Relaxed crystal structures

MnCrF7 (Cccm), relaxed in r2SCAN+U+rVV10:
{"group": "Cccm", "cell": {"a": 8.32, "b": 8.481, "c": 7.524}, "sites": [["Mn", "4c", 0, 0, 0], ["Cr", "4e", 0.25, 0.25, 0], ["F", "4a", 0, 0, 0.25], ["F", "8k", 0.25, 0.25, 0.2327], ["F", "8l", 0.0289, 0.2459, 0], ["F", "8l", 0.2219, 0.024, 0]]}

MnCrF7 (C2221), relaxed in r2SCAN+U+rVV10:
{"group": "C222_1", "cell": {"a": 19.057, "b": 4.653, "c": 4.458}, "sites": [["Mn", "4a", 0.854, 0, 0], ["Cr", "4a", 0.5716, 0, 0], ["F", "4b", 0, 0.3415, 0.25], ["F", "8c", 0.0735, 0.8278, 0.2598], ["F", "8c", 0.1405, 0.3175, 0.2509], ["F", "8c", 0.2067, 0.8361, 0.2762]]}

MnCrF7 (C2), relaxed in r2SCAN+U+rVV10:
{"group": "C2", "cell": {"a": 9.209, "b": 4.802, "c": 9.244, "beta": 100.7}, "sites": [["Cr", "4c", 0.1807, 0.5, 0.1138], ["Mn", "4c", 0.9604, 0.984, 0.6715], ["F", "2a", 0, 0.3686, 0], ["F", "2b", 0, 0.1543, 0.5], ["F", "4c", 0.9225, 0.8351, 0.8455], ["F", "4c", 0.8656, 0.3161, 0.718], ["F", "4c", 0.795, 0.8596, 0.5787], ["F", "4c", 0.2209, 0.6824, 0.9417], ["F", "4c", 0.1371, 0.143, 0.7797], ["F", "4c", 0.0608, 0.6941, 0.6441]]}

MnCrF7 (P21/c), relaxed in r2SCAN+U+rVV10:
{"group": "P2_1/c", "cell": {"a": 12.122, "b": 4.796, "c": 7.042, "beta": 94.54}, "sites": [["Cr", "4e", 0.1089, 0.7497, 0.7851], ["Mn", "4e", 0.3276, 0.2544, 0.3538], ["F", "4e", 0.0288, 0.0679, 0.1875], ["F", "4e", 0.1085, 0.6026, 0.0349], ["F", "4e", 0.1864, 0.077, 0.8766], ["F", "4e", 0.2456, 0.5613, 0.7594], ["F", "4e", 0.3197, 0.112, 0.6013], ["F", "4e", 0.3885, 0.5551, 0.4384], ["F", "4e", 0.4482, 0.0835, 0.3265]]}

MnCrF7 (C2), relaxed in r2SCAN+U+rVV10:
{"group": "C2", "cell": {"a": 9.218, "b": 4.867, "c": 9.63, "beta": 101.8}, "sites": [["Mn", "4c", 0.181, 0.5, 0.1165], ["Cr", "4c", 0.9563, 0.9671, 0.6644], ["F", "2a", 0, 0.3766, 0], ["F", "2b", 0, 0.1367, 0.5], ["F", "4c", 0.9178, 0.8142, 0.8384], ["F", "4c", 0.8816, 0.2927, 0.7165], ["F", "4c", 0.7914, 0.8448, 0.5728], ["F", "4c", 0.226, 0.7039, 0.9388], ["F", "4c", 0.1401, 0.1327, 0.7769], ["F", "4c", 0.0703, 0.694, 0.648]]}

MnCrF7 (C2221), relaxed in r2SCAN+U+rVV10:
{"group": "C222_1", "cell": {"a": 9.179, "b": 4.848, "c": 18.213}, "sites": [["Cr", "8c", 0.8399, 0.3587, 0.1933], ["Mn", "8c", 0.0193, 0.8426, 0.0858], ["F", "4a", 0.0946, 0, 0], ["F", "4b", 0, 0.2299, 0.25], ["F", "8c", 0.9495, 0.6924, 0.1724], ["F", "8c", 0.9177, 0.1738, 0.11], ["F", "8c", 0.8691, 0.7285, 0.0394], ["F", "8c", 0.232, 0.5428, 0.2213], ["F", "8c", 0.1773, -0.0023, 0.1396], ["F", "8c", 0.1231, 0.5535, 0.0714]]}

MnCrF7 (P-1), relaxed in r2SCAN+U+rVV10:
{"group": "P-1", "cell": {"a": 9.826, "b": 4.821, "c": 5.19, "alpha": 89.97, "beta": 59.54, "gamma": 75.8}, "sites": [["Mn", "2i", 0.2205, 0.6423, 0.003], ["Cr", "2i", 0.2237, 0.1313, 0.4989], ["F", "2i", 0.5868, 0.3192, 0.2127], ["F", "2i", 0.7276, 0.6939, 0.2341], ["F", "2i", 0.8489, 0.1492, 0.2288], ["F", "2i", 0.0058, 0.6122, 0.2448], ["F", "2i", 0.1511, 0.9825, 0.2571], ["F", "2i", 0.273, 0.4366, 0.2529], ["F", "2i", 0.4234, 0.8997, 0.282]]}

MnCrF7 (C2221), relaxed in r2SCAN+U+rVV10:
{"group": "C222_1", "cell": {"a": 18.707, "b": 4.729, "c": 4.457}, "sites": [["Mn", "4a", 0.57, 0, 0], ["Cr", "4a", 0.2873, 0, 0], ["F", "4b", 0, 0.3428, 0.25], ["F", "8c", 0.0714, 0.8017, 0.2231], ["F", "8c", 0.1403, 0.3438, 0.2416], ["F", "8c", 0.2171, 0.8302, 0.253]]}

GaGeF7 (C2), no spin, relaxed in r2SCAN+U+rVV10:
{"group": "C2", "cell": {"a": 9.078, "b": 4.783, "c": 9.246, "beta": 101.13}, "sites": [["Ga", "4c", 0.1822, 0.5, 0.1136], ["Ge", "4c", 0.9564, 0.9821, 0.6675], ["F", "2a", 0, 0.3727, 0], ["F", "2b", 0, 0.1647, 0.5], ["F", "4c", 0.9173, 0.8319, 0.8448], ["F", "4c", 0.872, 0.3108, 0.7218], ["F", "4c", 0.7856, 0.871, 0.5756], ["F", "4c", 0.2212, 0.6856, 0.9435], ["F", "4c", 0.1322, 0.1399, 0.7786], ["F", "4c", 0.0649, 0.6973, 0.6462]]}

GaGeF7 (P21/c), no spin, relaxed in r2SCAN+U+rVV10:
{"group": "P2_1/c", "cell": {"a": 11.986, "b": 4.789, "c": 7.085, "beta": 95.45}, "sites": [["Ga", "4e", 0.1101, 0.7488, 0.7844], ["Ge", "4e", 0.3333, 0.2595, 0.3529], ["F", "4e", 0.0266, 0.0645, 0.1926], ["F", "4e", 0.1101, 0.6227, 0.0342], ["F", "4e", 0.1881, 0.0795, 0.8655], ["F", "4e", 0.2442, 0.5437, 0.7631], ["F", "4e", 0.3155, 0.1153, 0.597], ["F", "4e", 0.3845, 0.5691, 0.4406], ["F", "4e", 0.4507, 0.0764, 0.3224]]}

MnCrF7 (C2), relaxed in r2SCAN+U+rVV10:
{"group": "C2", "cell": {"a": 9.203, "b": 4.801, "c": 18.486, "beta": 100.67}, "sites": [["Cr", "4c", 0.0397, 0.5, 0.1679], ["Cr", "4c", 0.8203, 0.0015, 0.9443], ["Mn", "4c", 0.6016, 0.4835, 0.7248], ["Mn", "4c", 0.3199, 0.4733, 0.4469], ["F", "2a", 0, 0.1443, 0], ["F", "2b", 0, 0.1272, 0.5], ["F", "4c", 0.9214, 0.6794, 0.919], ["F", "4c", 0.8599, 0.1806, 0.8579], ["F", "4c", 0.7783, 0.6438, 0.7788], ["F", "4c", 0.7024, 0.1933, 0.7117], ["F", "4c", 0.64, 0.6502, 0.6383], ["F", "4c", 0.5837, 0.184, 0.5698], ["F", "4c", 0.7184, 0.3233, 0.969], ["F", "4c", 0.6398, 0.8607, 0.889], ["F", "4c", 0.564, 0.3348, 0.8121], ["F", "4c", 0.507, 0.8161, 0.7479], ["F", "4c", 0.436, 0.3581, 0.6788], ["F", "4c", 0.3469, 0.8621, 0.601], ["F", "4c", 0.2765, 0.3189, 0.5316]]}
